Relaxed point defects in GeS2 (I-42d)

Each is one defect in a periodic cell, named by the atoms that it adds and removes. Nearby atoms may have rearranged, and its site needn't be the most stable one. Unless it was free, the lattice is the bulk crystal's, which may come from another functional.

One interstitial Be atom (BeGe16S32, charge -4), loosely relaxed in r2SCAN:
49
Lattice="-11.3525 0 0 0 -11.3525 0 -5.6762 -5.6762 9.018" pbc="T T T"
Ge -5.653 -11.425 0.126
Ge -11.256 -11.304 0.496
S -9.722 -9.504 0.832
S -6.938 -7.011 0.815
S -1.214 -7.25 0.933
S -4.355 -9.873 1.071
S -10.08 -4.386 1.148
S -1.678 -2.058 1.155
S -4.679 -4.18 1.254
Be -2.698 -3.818 1.36
S -6.906 -1.288 1.494
Ge -5.668 -8.303 2.002
Ge -11.111 -8.458 2.115
Ge -11.54 -3.172 2.324
Ge -5.598 -2.738 2.653
S -13.065 -4.674 2.995
S -4.111 -7.083 3.084
S -12.619 -9.781 3.17
S -7.001 -9.575 3.284
S -9.937 -7.077 3.424
S -10.278 -13.152 3.537
S -7.168 -3.966 3.685
S -4.045 -13.054 3.814
Ge -2.733 -8.424 4.248
Ge -8.467 -8.387 4.473
Ge -8.652 -14.054 4.944
Ge -13.889 -3.18 4.864
S -7.116 -12.263 4.997
S -4.099 -9.765 5.352
S -9.796 -9.825 5.56
S -12.862 -7.174 5.591
S -9.825 -4.647 5.591
S -4.195 -4.595 5.704
S -7.168 -7.179 5.785
S -12.546 -12.094 6.133
Ge -8.419 -11.347 6.486
Ge -14.165 -10.847 6.836
Ge -14.268 -5.914 6.887
Ge -8.462 -5.73 6.933
S -9.482 -13.173 7.032
S -15.743 -12.35 7.505
S -12.727 -15.922 7.879
S -7.018 -15.793 7.922
S -7.432 -10.128 8.133
S -9.882 -7.079 8.079
Ge -11.448 -11.344 8.193
S -15.524 -7.058 8.238
S -13.124 -9.673 8.349
Ge -5.702 -11.361 8.945

One interstitial Ag atom (AgGe16S32, charge +1), relaxed in r2SCAN:
49
Lattice="-11.3525 0 0 0 -11.3525 0 -5.6762 -5.6762 9.018" pbc="T T T"
S -1.282 -7.219 0.92
S -4.403 -4.147 0.913
S -10.069 -9.981 1.118
S -4.36 -9.893 1.099
S -6.966 -7.04 1.101
S -10.076 -4.333 1.101
S -1.319 -1.468 1.082
S -6.97 -1.379 1.103
Ge -11.357 -8.555 2.232
Ge -5.709 -8.512 2.2
Ag -2.825 -5.653 2.208
Ge -11.316 -2.835 2.192
Ge -5.672 -2.794 2.218
S -9.884 -12.895 3.294
S -4.186 -12.897 3.313
S -12.83 -9.811 3.333
S -7.126 -9.808 3.313
S -9.969 -7.202 3.321
S -7.041 -4.148 3.324
S -4.363 -7.232 3.501
S -12.643 -4.107 3.517
Ge -8.543 -8.508 4.449
Ge -8.482 -2.845 4.442
Ge -14.191 -14.173 4.54
Ge -14.188 -8.524 4.54
S -12.867 -12.753 5.617
S -7.187 -12.771 5.563
S -9.836 -9.944 5.561
S -4.161 -9.949 5.61
S -12.883 -7.093 5.63
S -7.235 -7.111 5.583
S -9.791 -4.252 5.567
S -4.14 -4.271 5.616
Ge -14.194 -11.351 6.725
Ge -8.513 -11.358 6.662
Ge -8.513 -5.674 6.711
Ge -14.186 -5.675 6.771
S -7.077 -15.748 7.838
S -15.588 -12.686 7.831
S -9.922 -12.662 7.812
S -7.1 -10.053 7.809
S -12.783 -10.03 7.83
S -12.768 -15.703 7.868
S -15.596 -6.995 7.877
S -9.933 -6.95 7.857
Ge -11.365 -11.362 8.898
Ge -5.669 -11.365 8.895
Ge -11.338 -16.995 8.987
Ge -5.691 -5.707 8.982

One interstitial Ag atom (AgGe16S32, charge +3), relaxed in r2SCAN:
49
Lattice="-11.3525 0 0 0 -11.3525 0 -5.6762 -5.6762 9.018" pbc="T T T"
Ge -11.276 -5.688 0.031
Ge -5.716 -11.413 0.106
Ag -2.781 -2.85 0.721
S -9.974 -9.968 1.123
S -4.37 -9.993 1.147
S -6.984 -7.104 1.149
S -1.24 -7.105 1.119
S -9.943 -4.254 1.133
S -7.087 -1.495 1.12
S -4.564 -4.408 1.347
S -1.079 -1.22 1.278
Ge -11.293 -8.526 2.246
Ge -5.661 -8.549 2.264
Ge -11.165 -2.836 2.291
Ge -5.854 -2.817 2.398
S -13.054 -3.973 2.915
S -4.379 -12.834 3.404
S -7.06 -9.867 3.39
S -12.712 -9.836 3.355
S -9.862 -7.238 3.368
S -4.238 -7.221 3.358
S -7.147 -4.209 3.52
S -9.923 -12.926 3.585
Ge -14.138 -8.516 4.448
Ge -2.925 -14.129 4.491
Ge -8.487 -8.568 4.506
Ge -8.528 -14.272 4.695
S -12.812 -7.042 5.51
S -12.873 -12.8 5.562
S -9.806 -9.97 5.649
S -4.098 -9.911 5.599
S -4.113 -4.283 5.596
S -7.175 -7.183 5.681
S -9.871 -4.376 5.739
S -7.186 -12.832 5.752
Ge -14.174 -11.362 6.697
Ge -14.115 -5.685 6.698
Ge -8.504 -11.358 6.788
Ge -8.473 -5.772 6.782
S -12.736 -10.058 7.806
S -15.58 -6.986 7.78
S -12.685 -15.78 7.875
S -7.134 -15.72 7.881
S -15.569 -12.662 7.872
S -7.025 -10.037 7.897
S -9.851 -12.681 7.969
S -9.875 -7.112 8.039
Ge -16.903 -5.568 8.84
Ge -11.418 -11.443 8.91

One interstitial Ag atom (AgGe16S32, charge -1), loosely relaxed in r2SCAN:
49
Lattice="-11.3525 0 0 0 -11.3525 0 -5.6762 -5.6762 9.018" pbc="T T T"
Ge -5.687 -0.078 0.039
Ge -11.23 -11.135 0.622
S -9.648 -9.274 0.966
S -7.013 -7.258 0.99
S -1.228 -6.964 1.127
S -10.111 -4.212 1.111
S -6.972 -1.546 1.131
S -4.38 -10.058 1.205
S -4.475 -4.484 1.303
S -1.587 -1.666 1.355
Ge -5.673 -8.553 2.238
Ge -11.095 -8.283 2.21
Ge -11.542 -2.972 2.337
Ge -5.733 -2.93 2.355
S -12.575 -9.74 3.137
S -4.198 -7.238 3.27
S -10.033 -12.994 3.37
S -7.194 -4.253 3.376
S -4.305 -13.046 3.507
S -7.086 -9.751 3.471
S -9.95 -6.999 3.643
S -12.733 -4.354 3.639
Ge -14.045 -8.525 4.349
Ge -8.598 -2.913 4.492
Ge -8.482 -8.386 4.564
Ge -14.199 -3 4.617
S -4.036 -9.952 5.419
S -7.239 -12.807 5.487
S -12.876 -12.831 5.61
S -9.813 -9.9 5.58
S -12.929 -7.154 5.67
S -7.13 -7.1 5.776
S -9.787 -4.295 5.753
S -4.18 -4.306 5.81
Ge -8.527 -11.391 6.611
Ge -14.148 -11.328 6.643
Ge -14.278 -5.801 6.92
Ge -8.347 -5.576 6.899
S -6.957 -10.094 7.573
S -15.589 -12.588 7.758
S -12.727 -10.063 7.833
S -9.95 -6.954 7.786
S -12.721 -15.824 7.874
S -9.845 -12.663 7.883
S -7.016 -15.675 8.041
S -15.604 -6.897 8.226
Ge -16.978 -11.314 8.944
Ge -11.402 -11.456 8.955
Ag -8.596 -8.822 8.976

One interstitial Ag atom (AgGe16S32, atomic moments summing to 0.7 μB), relaxed in r2SCAN:
49
Lattice="-11.3525 0 0 0 -11.3525 0 -5.6762 -5.6762 9.018" pbc="T T T"
Ag -2.848 -2.977 0.017
Ge -5.687 -0.05 0.041
Ge -11.276 -11.275 0.225
S -9.855 -9.584 1.018
S -6.969 -7.208 1.062
S -1.276 -7.01 1.136
S -10.098 -4.191 1.127
S -6.962 -1.52 1.137
S -4.349 -10.033 1.171
S -4.425 -4.434 1.32
S -1.47 -1.487 1.429
Ge -11.234 -8.397 2.227
Ge -5.649 -8.568 2.252
Ge -11.45 -2.91 2.374
Ge -5.707 -2.892 2.36
S -12.662 -9.769 3.285
S -4.217 -7.251 3.337
S -9.968 -12.928 3.397
S -7.085 -9.809 3.415
S -7.148 -4.211 3.409
S -4.274 -12.974 3.481
S -9.917 -7.096 3.482
S -12.746 -4.268 3.574
Ge -14.109 -8.532 4.448
Ge -8.497 -8.464 4.506
Ge -8.553 -2.874 4.515
Ge -14.194 -2.927 4.61
S -7.208 -12.805 5.578
S -9.815 -9.924 5.594
S -4.069 -9.95 5.561
S -12.866 -7.126 5.622
S -12.866 -12.815 5.66
S -7.173 -7.118 5.693
S -9.821 -4.281 5.675
S -4.159 -4.303 5.746
Ge -8.513 -11.373 6.664
Ge -14.146 -11.344 6.732
Ge -14.21 -5.773 6.819
Ge -8.438 -5.631 6.787
S -6.961 -10.08 7.664
S -9.993 -6.968 7.765
S -12.754 -15.801 7.902
S -7.086 -15.712 7.944
S -9.843 -12.654 7.912
S -15.568 -12.618 7.874
S -12.718 -10.059 7.887
S -15.592 -6.995 7.995
Ge -11.361 -11.427 8.996
Ge -16.985 -11.332 9.01

One interstitial Ag atom (AgGe16S32, charge +2, atomic moments summing to 0.7 μB), relaxed in r2SCAN:
49
Lattice="-11.3525 0 0 0 -11.3525 0 -5.6762 -5.6762 9.018" pbc="T T T"
Ge -5.736 -11.343 0.06
Ge -11.265 -5.726 0.093
Ag -2.818 -2.865 0.068
S -10.035 -9.923 1.144
S -6.984 -7.135 1.139
S -9.995 -4.226 1.133
S -6.989 -1.5 1.114
S -4.376 -9.979 1.156
S -1.289 -7.091 1.172
S -1.214 -1.334 1.239
S -4.419 -4.393 1.26
Ge -11.348 -8.527 2.299
Ge -5.678 -8.548 2.28
Ge -11.272 -2.862 2.336
Ge -5.692 -2.825 2.336
S -9.88 -12.868 3.419
S -4.2 -12.891 3.363
S -7.089 -9.857 3.405
S -12.759 -9.845 3.405
S -9.917 -7.215 3.405
S -4.263 -7.234 3.399
S -7.063 -4.166 3.449
S -12.751 -4.145 3.384
Ge -14.166 -14.198 4.543
Ge -8.493 -14.2 4.542
Ge -8.503 -8.538 4.508
Ge -2.843 -8.541 4.517
S -12.883 -7.122 5.639
S -9.823 -4.279 5.622
S -4.129 -4.275 5.63
S -12.86 -12.788 5.663
S -7.167 -12.804 5.67
S -4.133 -9.963 5.658
S -9.809 -9.938 5.676
S -7.19 -7.143 5.669
Ge -8.519 -11.402 6.737
Ge -8.479 -5.67 6.718
Ge -14.173 -11.371 6.777
Ge -14.182 -5.692 6.757
S -6.973 -10.116 7.829
S -10.012 -6.952 7.817
S -12.774 -15.733 7.894
S -7.137 -15.719 7.921
S -15.573 -12.689 7.926
S -9.861 -12.694 7.944
S -12.735 -10.062 7.887
S -15.613 -6.991 7.883
Ge -16.975 -16.969 8.965
Ge -11.381 -11.437 8.977

One interstitial Ag atom (AgGe16S32, charge -2, atomic moments summing to 0.7 μB), loosely relaxed in r2SCAN:
49
Lattice="-11.3525 0 0 0 -11.3525 0 -5.6762 -5.6762 9.018" pbc="T T T"
Ge -5.673 -0.083 0.038
Ge -11.221 -11.144 0.637
S -9.685 -9.253 0.933
S -6.982 -7.201 0.96
S -6.936 -1.549 1.148
S -4.393 -10.043 1.199
S -1.227 -6.92 1.21
S -10.111 -4.215 1.163
S -4.499 -4.528 1.281
S -1.591 -1.699 1.361
Ge -5.71 -8.506 2.186
Ge -11.105 -8.289 2.227
Ge -5.678 -2.973 2.332
Ge -11.544 -2.973 2.373
S -12.583 -9.747 3.148
S -4.193 -7.226 3.218
S -7.187 -4.258 3.348
S -10.032 -12.987 3.393
S -7.095 -9.752 3.437
S -4.291 -13.042 3.51
S -9.953 -7.048 3.688
S -12.723 -4.315 3.724
Ge -2.747 -8.538 4.322
Ge -8.553 -2.904 4.477
Ge -8.488 -8.448 4.594
Ge -14.182 -14.287 4.671
S -4.126 -9.987 5.286
S -7.159 -12.769 5.357
S -9.775 -9.975 5.649
S -12.965 -7.164 5.629
S -12.903 -12.739 5.689
S -9.743 -4.299 5.736
S -7.126 -7.131 5.774
S -4.173 -4.265 5.839
Ge -8.439 -11.487 6.645
Ge -14.252 -11.23 6.671
Ge -14.279 -5.802 6.904
Ge -8.331 -5.593 6.893
S -6.922 -10.093 7.586
S -15.681 -12.583 7.715
S -9.933 -6.961 7.79
S -12.71 -15.842 7.861
S -6.995 -15.695 8.036
S -9.525 -12.817 7.969
S -13.109 -9.893 7.955
S -15.587 -6.894 8.23
Ge -11.394 -11.432 8.693
Ge -16.978 -11.307 8.976
Ag -8.606 -8.873 8.986

One interstitial Ag atom (AgGe16S32, charge -3), loosely relaxed in r2SCAN:
49
Lattice="-11.3525 0 0 0 -11.3525 0 -5.6762 -5.6762 9.018" pbc="T T T"
Ge -5.751 -11.468 0.225
Ge -11.238 -11.29 0.165
S -6.926 -7.21 0.703
S -1.209 -7.201 0.908
S -10.052 -4.277 0.916
S -4.727 -4.19 0.939
S -4.442 -9.922 1.18
S -1.179 -1.435 1.232
S -10.006 -9.939 1.349
Ag -2.555 -5.073 1.478
S -7.086 -1.31 1.462
Ge -5.751 -8.409 2.142
Ge -11.235 -2.93 2.224
Ge -11.266 -8.365 2.581
Ge -5.983 -2.912 2.867
S -9.371 -6.533 3.115
S -7.633 -4.967 3.076
S -4.034 -12.96 3.174
S -13.027 -9.819 3.168
S -4.349 -7.119 3.327
S -9.792 -13.245 3.512
S -7.153 -9.527 3.452
S -12.626 -4.218 3.469
Ge -2.962 -8.541 4.38
Ge -8.496 -8.037 4.514
Ge -8.513 -3.494 4.508
Ge -14.144 -2.834 4.471
S -6.886 -13.644 5.238
S -4.267 -9.921 5.542
S -12.95 -7.17 5.53
S -12.846 -12.784 5.602
S -9.966 -9.264 5.558
S -4.075 -4.27 5.626
S -7.117 -6.988 5.935
S -9.903 -4.441 5.962
Ge -8.424 -11.093 6.077
Ge -14.236 -11.332 6.589
Ge -14.157 -5.733 6.748
Ge -8.52 -5.741 7.103
S -9.858 -12.463 7.389
S -15.679 -12.639 7.662
S -12.852 -10.061 7.73
S -12.7 -15.863 7.877
S -7.191 -9.967 7.902
S -15.601 -6.952 7.899
S -7.128 -15.728 8.192
S -9.876 -7.077 8.269
Ge -11.266 -11.383 8.673
Ge -5.75 -11.324 8.801

One interstitial Ni atom (Ge16NiS32, charge +2, atomic moments summing to 1.8 μB), loosely relaxed in r2SCAN:
49
Lattice="-11.3525 0 0 0 -11.3525 0 -5.6762 -5.6762 9.018" pbc="T T T"
Ge -11.385 -5.623 0.061
Ge -5.64 -0.051 0.062
Ni -2.83 -2.847 0.215
S -10.073 -9.969 1.129
S -4.33 -9.961 1.119
S -6.963 -7.069 1.115
S -1.346 -7.072 1.111
S -10.05 -4.22 1.138
S -4.399 -4.238 1.146
S -6.977 -1.458 1.134
S -1.281 -1.434 1.154
Ge -11.37 -8.499 2.224
Ge -5.659 -8.521 2.219
Ge -11.322 -2.879 2.359
Ge -5.696 -2.781 2.363
S -12.771 -9.811 3.347
S -7.096 -9.832 3.309
S -9.922 -7.19 3.304
S -4.247 -7.21 3.336
S -9.933 -12.875 3.431
S -4.209 -12.867 3.408
S -12.805 -4.149 3.406
S -7.064 -4.143 3.449
Ge -8.516 -8.514 4.411
Ge -2.845 -8.516 4.475
Ge -14.188 -14.188 4.591
Ge -8.512 -14.19 4.554
S -9.866 -9.895 5.549
S -4.163 -9.925 5.598
S -12.875 -7.133 5.616
S -7.165 -7.144 5.558
S -9.811 -4.311 5.633
S -12.897 -12.772 5.712
S -7.219 -12.73 5.653
S -4.124 -4.272 5.698
Ge -8.601 -11.315 6.679
Ge -8.427 -5.713 6.677
Ge -14.23 -11.315 6.758
Ge -14.149 -5.717 6.761
S -12.636 -15.807 7.836
S -7.105 -15.734 7.859
S -15.727 -12.575 7.85
S -9.912 -12.64 7.876
S -12.79 -10.01 7.876
S -7.203 -9.945 7.891
S -9.81 -7.079 7.902
S -15.583 -7.012 7.894
Ge -11.393 -11.371 8.928
Ge -5.642 -5.652 8.931

One interstitial Ni atom (Ge16NiS32, charge +4, atomic moments summing to 1.6 μB), relaxed in r2SCAN:
49
Lattice="-11.3525 0 0 0 -11.3525 0 -5.6762 -5.6762 9.018" pbc="T T T"
S -4.574 -4.081 0.917
S -1.083 -7.116 0.953
S -9.994 -9.874 1.105
S -4.435 -9.921 1.085
S -7.11 -7.099 1.074
S -9.864 -4.248 1.085
S -7.063 -1.428 1.059
S -1.26 -1.419 1.073
Ni -2.763 -5.474 1.173
Ge -11.315 -2.894 2.102
Ge -5.712 -8.46 2.19
Ge -11.249 -8.546 2.363
Ge -5.801 -2.701 2.353
S -12.957 -4.32 2.984
S -4.189 -7.099 3.179
S -4.24 -12.816 3.289
S -12.79 -9.823 3.295
S -10.052 -12.955 3.413
S -7.032 -9.752 3.422
S -9.917 -7.186 3.485
S -7.103 -4.107 3.461
Ge -2.94 -2.944 4.316
Ge -2.825 -8.452 4.389
Ge -8.581 -14.183 4.573
Ge -8.465 -8.485 4.574
S -12.876 -12.968 5.439
S -4.132 -9.928 5.452
S -12.882 -7.068 5.549
S -4.215 -4.302 5.508
S -7.214 -12.788 5.695
S -9.787 -9.946 5.697
S -7.184 -7.064 5.707
S -9.86 -4.243 5.714
Ge -14.165 -11.411 6.473
Ge -14.223 -5.675 6.654
Ge -8.428 -11.301 6.777
Ge -8.524 -5.656 6.825
S -12.685 -10.141 7.563
S -15.579 -12.67 7.654
S -12.845 -15.705 7.835
S -7.068 -15.675 7.893
S -15.592 -6.958 7.869
S -9.957 -6.976 7.9
S -7.16 -10.041 8.186
S -9.517 -12.404 8.523
Ge -16.767 -11.312 8.906
Ge -16.995 -16.98 9.004
Ge -11.539 -11.363 8.975
Ge -11.401 -5.66 8.963

One interstitial Ni atom (Ge16NiS32), relaxed in r2SCAN:
49
Lattice="-11.3525 0 0 0 -11.3525 0 -5.6762 -5.6762 9.018" pbc="T T T"
Ge -5.583 -5.561 0.008
Ge -0.09 -0.117 0.017
S -1.389 -7.094 1.044
S -10.147 -10.014 1.115
S -4.285 -9.945 1.066
S -6.879 -7.036 1.086
S -10.162 -4.232 1.172
S -4.186 -4.156 1.175
S -6.863 -1.451 1.162
S -1.489 -1.533 1.168
Ge -11.407 -8.495 2.166
Ge -5.617 -8.525 2.171
Ge -11.445 -2.854 2.358
Ge -5.579 -2.82 2.355
S -7.096 -9.827 3.218
S -9.926 -7.193 3.211
S -9.969 -12.896 3.403
S -12.767 -9.785 3.374
S -4.249 -7.224 3.367
S -7.069 -4.133 3.392
S -4.227 -12.867 3.552
S -12.787 -4.16 3.559
Ge -8.516 -8.513 4.329
Ge -14.193 -8.509 4.516
Ge -8.509 -2.837 4.508
Ge -14.19 -14.192 4.683
S -9.839 -9.906 5.458
S -7.191 -7.116 5.452
S -7.207 -12.729 5.596
S -4.124 -9.945 5.641
S -9.803 -4.279 5.628
S -12.91 -7.105 5.67
S -12.868 -12.783 5.796
S -4.163 -4.261 5.781
Ge -8.528 -11.257 6.648
Ge -8.496 -5.771 6.655
Ge -14.169 -11.299 6.84
Ge -14.211 -5.722 6.848
S -7.115 -15.844 7.843
S -9.895 -12.54 7.844
S -7.196 -9.864 7.832
S -12.71 -15.814 7.921
S -15.661 -12.556 7.925
S -12.752 -9.963 7.944
S -9.817 -7.161 7.85
S -15.613 -7.06 7.963
Ge -5.788 -11.261 9.002
Ni -8.518 -8.533 9.009
Ge -11.237 -5.759 9.002

One interstitial Ni atom (Ge16NiS32, charge -2), relaxed in r2SCAN:
49
Lattice="-11.3525 0 0 0 -11.3525 0 -5.6762 -5.6762 9.018" pbc="T T T"
Ge -5.731 -5.653 0.062
Ge -11.242 -11.266 0.566
S -9.713 -9.343 0.866
S -7.077 -7.264 0.956
S -4.36 -10.024 1.131
S -1.286 -6.966 1.081
S -10.174 -4.211 1.137
S -4.254 -4.243 1.182
S -1.661 -1.75 1.154
S -6.904 -1.508 1.163
Ge -11.133 -8.295 2.105
Ge -5.723 -8.567 2.154
Ge -11.583 -2.912 2.318
Ge -5.628 -2.897 2.356
S -12.609 -9.727 3.087
S -4.253 -7.225 3.189
S -10.054 -12.973 3.38
S -7.11 -9.791 3.395
S -7.139 -4.198 3.381
S -9.941 -7.016 3.505
S -4.291 -12.96 3.581
S -12.756 -4.27 3.658
Ge -2.735 -8.498 4.268
Ge -8.512 -8.418 4.476
Ge -8.582 -2.892 4.51
Ge -14.202 -14.277 4.67
S -4.049 -9.916 5.381
S -7.283 -12.744 5.539
S -9.877 -9.884 5.484
S -12.928 -7.127 5.554
S -7.126 -7.118 5.631
S -12.887 -12.793 5.719
S -9.754 -4.329 5.762
S -4.164 -4.279 5.838
Ge -14.18 -11.253 6.684
Ge -8.607 -11.301 6.65
Ge -14.244 -5.812 6.874
Ge -8.337 -5.681 6.867
S -15.749 -12.461 7.694
S -12.631 -15.904 7.812
S -7.255 -9.879 7.763
S -9.946 -12.571 7.878
S -12.803 -9.994 7.893
S -9.776 -7.158 7.878
S -6.953 -15.786 7.985
S -15.545 -6.963 8.161
Ge -5.775 -11.191 8.918
Ni -8.655 -8.728 9.016
Ge -11.254 -5.834 9.006

One interstitial Ni atom (Ge16NiS32, charge -1, atomic moments summing to 0.8 μB), relaxed in r2SCAN:
49
Lattice="-11.3525 0 0 0 -11.3525 0 -5.6762 -5.6762 9.018" pbc="T T T"
Ge -5.65 -5.611 0.01
Ni -2.909 -2.959 0.019
Ge -11.309 -11.392 0.304
S -9.917 -9.578 0.909
S -6.946 -7.136 1.035
S -4.305 -9.991 1.104
S -1.35 -6.994 1.087
S -10.206 -4.185 1.142
S -4.234 -4.221 1.183
S -6.877 -1.48 1.158
S -1.698 -1.673 1.268
Ge -11.264 -8.373 2.128
Ge -5.647 -8.552 2.17
Ge -11.569 -2.891 2.361
Ge -5.616 -2.866 2.359
S -12.673 -9.756 3.215
S -7.105 -9.806 3.293
S -4.23 -7.232 3.288
S -10.037 -12.939 3.387
S -9.928 -7.074 3.367
S -7.126 -4.172 3.372
S -4.29 -12.932 3.596
S -12.774 -4.243 3.66
Ge -14.114 -8.512 4.39
Ge -8.511 -8.455 4.39
Ge -8.56 -2.863 4.495
Ge -14.211 -14.252 4.692
S -9.86 -9.893 5.45
S -4.079 -9.912 5.519
S -7.151 -7.128 5.547
S -7.253 -12.738 5.556
S -12.867 -7.122 5.575
S -9.777 -4.314 5.687
S -12.898 -12.783 5.758
S -4.16 -4.289 5.831
Ge -8.574 -11.28 6.627
Ge -14.182 -11.27 6.771
Ge -14.193 -5.793 6.837
Ge -8.396 -5.718 6.762
S -12.648 -15.863 7.849
S -9.926 -12.564 7.839
S -15.708 -12.507 7.822
S -7.236 -9.879 7.783
S -7.004 -15.826 7.906
S -12.782 -9.973 7.935
S -9.798 -7.146 7.856
S -15.53 -7.025 8.045
Ge -5.795 -11.218 8.959
Ge -11.238 -5.792 9.005

One interstitial Ni atom (Ge16NiS32, charge +1, atomic moments summing to 0.9 μB), loosely relaxed in r2SCAN:
49
Lattice="-11.3525 0 0 0 -11.3525 0 -5.6762 -5.6762 9.018" pbc="T T T"
Ge -5.652 -11.365 0.037
Ge -0.025 -5.659 0.039
Ni -2.831 -2.843 0.001
S -10.092 -10.003 1.145
S -4.341 -9.929 1.116
S -1.333 -7.108 1.11
S -6.937 -7.037 1.127
S -10.068 -4.251 1.149
S -4.313 -4.186 1.108
S -1.357 -1.494 1.111
S -6.957 -1.436 1.141
Ge -11.372 -8.526 2.237
Ge -5.655 -8.5 2.23
Ge -11.367 -2.884 2.32
Ge -5.649 -2.789 2.319
S -7.091 -9.816 3.317
S -9.928 -7.205 3.311
S -9.951 -12.893 3.395
S -4.219 -12.855 3.432
S -12.774 -9.826 3.377
S -4.242 -7.199 3.362
S -12.788 -4.168 3.442
S -7.055 -4.131 3.409
Ge -8.515 -8.513 4.431
Ge -8.51 -14.189 4.516
Ge -2.843 -8.516 4.492
Ge -14.187 -14.19 4.572
S -7.215 -12.739 5.629
S -9.839 -9.91 5.571
S -4.147 -9.935 5.62
S -12.894 -7.116 5.637
S -7.192 -7.124 5.579
S -9.81 -4.285 5.623
S -12.888 -12.775 5.699
S -4.139 -4.264 5.682
Ge -8.56 -11.326 6.706
Ge -8.469 -5.697 6.706
Ge -14.2 -11.325 6.774
Ge -14.183 -5.702 6.778
S -12.714 -15.768 7.873
S -7.101 -15.746 7.872
S -15.661 -12.608 7.879
S -9.918 -12.631 7.878
S -12.773 -10.005 7.886
S -7.161 -9.983 7.908
S -15.601 -7.018 7.899
S -9.859 -7.038 7.911
Ge -11.34 -11.317 8.971
Ge -5.689 -5.706 8.975

One interstitial Ni atom (Ge16NiS32, charge +3, atomic moments summing to 2.4 μB), loosely relaxed in r2SCAN:
49
Lattice="-11.3525 0 0 0 -11.3525 0 -5.6762 -5.6762 9.018" pbc="T T T"
Ge -5.69 -11.303 0.097
Ge -11.342 -5.71 0.066
S -4.314 -9.908 1.123
S -1.355 -7.132 1.073
S -6.889 -6.982 1.126
S -1.439 -1.54 1.146
S -10.15 -10.084 1.154
S -10.072 -4.264 1.16
S -4.25 -4.14 1.157
S -6.965 -1.419 1.171
Ge -11.403 -8.539 2.215
Ge -5.616 -8.46 2.227
Ge -11.408 -2.936 2.337
Ge -5.631 -2.743 2.356
S -7.062 -9.789 3.304
S -9.928 -7.225 3.256
S -9.979 -12.908 3.351
S -12.784 -9.814 3.4
S -4.22 -7.17 3.393
S -7.027 -4.137 3.379
S -4.187 -12.83 3.489
S -12.817 -4.199 3.496
Ge -8.53 -8.513 4.403
Ge -14.183 -8.492 4.526
Ge -8.517 -2.849 4.458
Ge -14.173 -14.188 4.655
S -7.207 -12.776 5.582
S -9.842 -9.91 5.57
S -7.218 -7.149 5.61
S -9.836 -4.262 5.579
S -12.837 -12.775 5.73
S -4.138 -9.937 5.651
S -12.887 -7.11 5.701
S -4.168 -4.276 5.715
Ge -8.547 -11.351 6.638
Ge -8.495 -5.659 6.653
Ge -14.143 -11.322 6.802
Ge -14.224 -5.721 6.831
S -7.109 -15.752 7.847
S -7.06 -10.06 7.814
S -12.768 -15.754 7.919
S -15.592 -12.62 7.915
S -9.889 -12.603 7.875
S -12.742 -9.959 7.904
S -15.634 -7.073 7.929
S -9.955 -6.952 7.854
Ni -8.519 -8.524 8.769
Ge -11.295 -11.276 8.959
Ge -5.753 -5.754 8.957

One interstitial Ni atom (Ge16NiS32, charge -3, atomic moments summing to 0.9 μB), loosely relaxed in r2SCAN:
49
Lattice="-11.3525 0 0 0 -11.3525 0 -5.6762 -5.6762 9.018" pbc="T T T"
Ge -11.396 -0.103 0.128
Ge -11.161 -5.637 0.197
S -4.383 -3.477 0.471
Ge -5.748 -5.72 0.56
Ni -2.266 -3.553 0.947
S -7.294 -7.696 1.016
S -7.017 -1.238 0.955
S -4.423 -10.035 1.079
S -9.999 -9.949 1.11
S -1.178 -7.13 1.191
S -1.259 -1.546 1.329
S -9.974 -4.263 1.361
Ge -5.575 -2.563 2.05
Ge -5.863 -8.729 2.224
Ge -11.28 -8.584 2.302
Ge -11.24 -2.854 2.91
S -2.253 -4.37 2.981
S -9.391 -12.599 3.187
S -4.354 -7.364 3.248
S -6.859 -3.986 3.22
S -12.765 -9.879 3.367
S -4.403 -12.689 3.484
S -9.903 -7.341 3.534
S -7.018 -10.015 3.657
Ge -8.217 -13.945 4.391
Ge -2.914 -8.589 4.433
Ge -3.094 -2.912 4.381
Ge -8.445 -8.63 4.636
S -9.597 -4.079 5.39
S -12.98 -12.935 5.492
S -13.029 -7.068 5.495
S -4.108 -10.025 5.647
S -7.15 -7.067 5.606
S -4.347 -4.196 5.762
S -7.044 -12.79 5.897
S -9.737 -9.956 5.866
Ge -8.43 -5.522 6.617
Ge -14.32 -5.671 6.678
Ge -14.101 -11.438 6.773
Ge -8.503 -11.461 6.994
S -9.987 -6.801 7.51
S -12.8 -15.697 7.625
S -15.592 -12.658 7.901
S -12.678 -10.236 7.872
S -15.613 -6.987 7.92
S -7.074 -15.75 7.986
S -7.028 -10.064 8.077
S -9.871 -12.645 8.171
Ge -11.374 -5.607 8.786

One interstitial Ni atom (Ge16NiS32, charge -4), relaxed in r2SCAN:
49
Lattice="-11.3525 0 0 0 -11.3525 0 -5.6762 -5.6762 9.018" pbc="T T T"
Ge -5.656 -5.647 0.012
Ge -11.346 -11.239 0.636
S -4.389 -9.924 0.987
S -9.822 -9.304 0.994
S -6.996 -7.145 1.036
S -6.907 -1.326 0.991
S -4.217 -4.244 1.124
S -1.334 -6.961 1.203
S -10.142 -4.308 1.203
S -1.621 -1.887 1.195
Ge -5.62 -8.56 2.119
Ge -5.69 -2.746 2.089
Ge -11.235 -8.323 2.29
Ge -11.548 -2.988 2.382
S -7.082 -4.148 3.205
S -7.095 -9.774 3.292
S -4.259 -7.168 3.286
S -4.279 -12.923 3.391
S -12.728 -9.677 3.357
S -10.021 -13.054 3.459
S -9.986 -7.052 3.654
S -12.761 -4.296 3.745
Ge -14.165 -8.378 4.482
Ge -8.421 -8.425 4.473
Ge -8.5 -2.991 4.499
Ge -2.962 -2.921 4.574
S -7.176 -12.847 5.517
S -9.729 -9.972 5.461
S -4.134 -9.85 5.548
S -6.97 -7.079 5.461
S -12.986 -12.768 5.603
S -4.376 -4.279 5.602
S -13.026 -6.998 5.785
S -9.633 -4.428 5.783
Ge -8.484 -11.401 6.627
Ge -14.207 -11.267 6.7
Ge -8.228 -5.864 6.901
Ge -14.467 -5.584 6.959
S -7.065 -10.034 7.727
S -15.597 -12.579 7.816
S -9.907 -12.611 7.833
S -12.74 -10.022 7.829
S -9.456 -7.4 7.835
S -6.968 -15.791 7.991
S -13.3 -15.503 8.089
S -15.763 -6.883 8.129
Ge -11.335 -5.603 8.444
Ge -5.706 -11.338 8.99
Ni -8.399 -8.986 9.016
